Relaxed crystal structures

Ca3Ga2Si3O12 (Ia-3d), relaxed in r2SCAN:
{"group": "Ia-3d", "cell": {"a": 11.982}, "sites": [["Ca", "24c", 0.125, 0, 0.25], ["Ga", "16a", 0, 0, 0], ["Si", "24d", 0.375, 0, 0.25], ["O", "96h", 0.0388, 0.0477, 0.6542]]}

Ce3Be3Al2O12 (Ia-3d), relaxed in r2SCAN:
{"group": "Ia-3d", "cell": {"a": 11.795}, "sites": [["Ce", "24c", 0.125, 0, 0.25], ["Al", "16a", 0, 0, 0], ["Be", "24d", 0.375, 0, 0.25], ["O", "96h", 0.0338, 0.049, 0.6516]]}

Y3Al3Cr2O12 (Ia-3d), relaxed in r2SCAN:
{"group": "Ia-3d", "cell": {"a": 12.137}, "sites": [["Y", "24c", 0.125, 0, 0.25], ["Cr", "16a", 0, 0, 0], ["Al", "24d", 0.375, 0, 0.25], ["O", "96h", 0.031, 0.0538, 0.6526]]}

Sr3Al2Si3O12 (Ia-3d), relaxed in r2SCAN:
{"group": "Ia-3d", "cell": {"a": 12.156}, "sites": [["Sr", "24c", 0.125, 0, 0.25], ["Al", "16a", 0, 0, 0], ["Si", "24d", 0.375, 0, 0.25], ["O", "96h", 0.0421, 0.0409, 0.65]]}

Ca3Cr2Si3O12 (Ia-3d), relaxed in r2SCAN:
{"group": "Ia-3d", "cell": {"a": 12.002}, "sites": [["Ca", "24c", 0.125, 0, 0.25], ["Cr", "16a", 0, 0, 0], ["Si", "24d", 0.375, 0, 0.25], ["O", "96h", 0.0392, 0.0477, 0.6544]]}

Y3Ga3Al2O12 (Ia-3d), relaxed in r2SCAN:
{"group": "Ia-3d", "cell": {"a": 12.157}, "sites": [["Y", "24c", 0.125, 0, 0.25], ["Al", "16a", 0, 0, 0], ["Ga", "24d", 0.375, 0, 0.25], ["O", "96h", 0.0276, 0.0526, 0.6467]]}

Y3Ga3Cr2O12 (Ia-3d), relaxed in r2SCAN:
{"group": "Ia-3d", "cell": {"a": 12.281}, "sites": [["Y", "24c", 0.125, 0, 0.25], ["Cr", "16a", 0, 0, 0], ["Ga", "24d", 0.375, 0, 0.25], ["O", "96h", 0.0276, 0.0559, 0.6503]]}
